Relaxed structures from a DFT study of atomic H adsorbed on bare wurtzite ZnO(10-10)

They can include metastable forms and reference structures, such as a clean host or a free molecule. Learned potentials proposed many of the starting structures, and made any amorphous part.

A slab (HO64Zn64, net moment 1 μB), relaxed in r2SCAN+rVV10 with the first 64 atoms held:
129
Lattice="12.9027 0 0 0 10.3924 0 0 0 26" pbc="T T F"
O 1.611 1.972 5
O 4.837 1.972 5
O 8.062 1.972 5
O 11.288 1.972 5
O 1.611 7.168 5
O 4.837 7.168 5
O 8.062 7.168 5
O 11.288 7.168 5
Zn 1.607 0.163 5.344
Zn 4.833 0.163 5.344
Zn 8.059 0.163 5.344
Zn 11.284 0.163 5.344
Zn 1.607 5.359 5.344
Zn 4.833 5.359 5.344
Zn 8.059 5.359 5.344
Zn 11.284 5.359 5.344
Zn 3.224 2.578 5.815
Zn 6.45 2.578 5.815
Zn 9.675 2.578 5.815
Zn 12.901 2.578 5.815
Zn 3.224 7.774 5.815
Zn 6.45 7.774 5.815
Zn 9.675 7.774 5.815
Zn 12.901 7.774 5.815
O 3.22 4.541 5.964
O 6.446 4.541 5.964
O 9.671 4.541 5.964
O 12.897 4.541 5.964
O 3.22 9.737 5.964
O 6.446 9.737 5.964
O 9.671 9.737 5.964
O 12.897 9.737 5.964
O 0.003 1.941 7.765
O 3.228 1.941 7.765
O 6.454 1.941 7.765
O 9.68 1.941 7.765
O 0.003 7.137 7.765
O 3.228 7.137 7.765
O 6.454 7.137 7.765
O 9.68 7.137 7.765
Zn -0.001 5.179 7.878
Zn 3.225 5.179 7.878
Zn 6.45 5.179 7.878
Zn 9.676 5.179 7.878
Zn -0.001 10.376 7.878
Zn 3.225 10.376 7.878
Zn 6.45 10.376 7.878
Zn 9.676 10.376 7.878
Zn 1.616 2.556 8.675
Zn 4.841 2.556 8.675
Zn 8.067 2.556 8.675
Zn 11.293 2.556 8.675
Zn 1.616 7.752 8.675
Zn 4.841 7.752 8.675
Zn 8.067 7.752 8.675
Zn 11.293 7.752 8.675
O 1.612 4.53 8.758
O 4.838 4.53 8.758
O 8.064 4.53 8.758
O 11.289 4.53 8.758
O 1.612 9.726 8.758
O 4.838 9.726 8.758
O 8.064 9.726 8.758
O 11.289 9.726 8.758
O 1.615 1.949 10.58
O 4.854 1.939 10.565
O 8.067 1.935 10.568
O 11.279 1.939 10.565
Zn 8.065 5.148 10.645
Zn 1.613 5.184 10.606
Zn 4.858 5.161 10.623
Zn 11.272 5.161 10.624
O 1.615 7.149 10.577
O 4.836 7.132 10.576
O 8.066 7.123 10.569
O 11.296 7.132 10.576
Zn 1.614 10.361 10.627
Zn 4.857 10.354 10.628
Zn 8.065 10.35 10.636
Zn 11.273 10.354 10.628
Zn 3.247 2.59 11.413
Zn 12.885 2.59 11.413
Zn 3.232 7.807 11.437
Zn 6.459 7.78 11.447
Zn 9.674 7.781 11.447
Zn 12.9 7.808 11.437
Zn 6.463 2.586 11.45
Zn 9.67 2.586 11.45
O 6.445 4.548 11.591
O 9.685 4.548 11.591
O 0.016 4.555 11.562
O 3.212 4.555 11.562
O 6.454 9.739 11.571
O 9.676 9.74 11.572
O 3.231 9.761 11.556
O 12.899 9.762 11.557
O 3.286 2.003 13.361
O 6.46 1.954 13.374
O 9.675 1.955 13.375
O 12.85 2.004 13.362
Zn 3.335 5.242 13.391
Zn 12.801 5.243 13.393
O 6.448 7.15 13.375
O 0.032 7.179 13.391
O 3.199 7.178 13.391
O 9.685 7.15 13.376
Zn 3.276 0.017 13.471
Zn 12.856 0.017 13.471
Zn 6.463 5.194 13.53
Zn 9.669 5.194 13.53
Zn 6.461 10.379 13.508
Zn 9.67 10.379 13.509
Zn 1.617 2.588 13.924
Zn 4.897 2.809 14.017
Zn 8.067 2.768 14.004
Zn 11.239 2.81 14.015
Zn 4.847 7.982 13.994
Zn 8.066 7.971 13.992
Zn 11.287 7.983 13.993
Zn 1.616 8.101 13.955
O 1.616 4.527 14.327
O 4.843 9.789 14.349
O 11.289 9.791 14.349
O 1.615 9.912 14.297
O 4.817 4.618 14.388
O 8.066 4.577 14.367
O 11.314 4.619 14.387
O 8.066 9.778 14.35
H 1.618 4.748 15.267
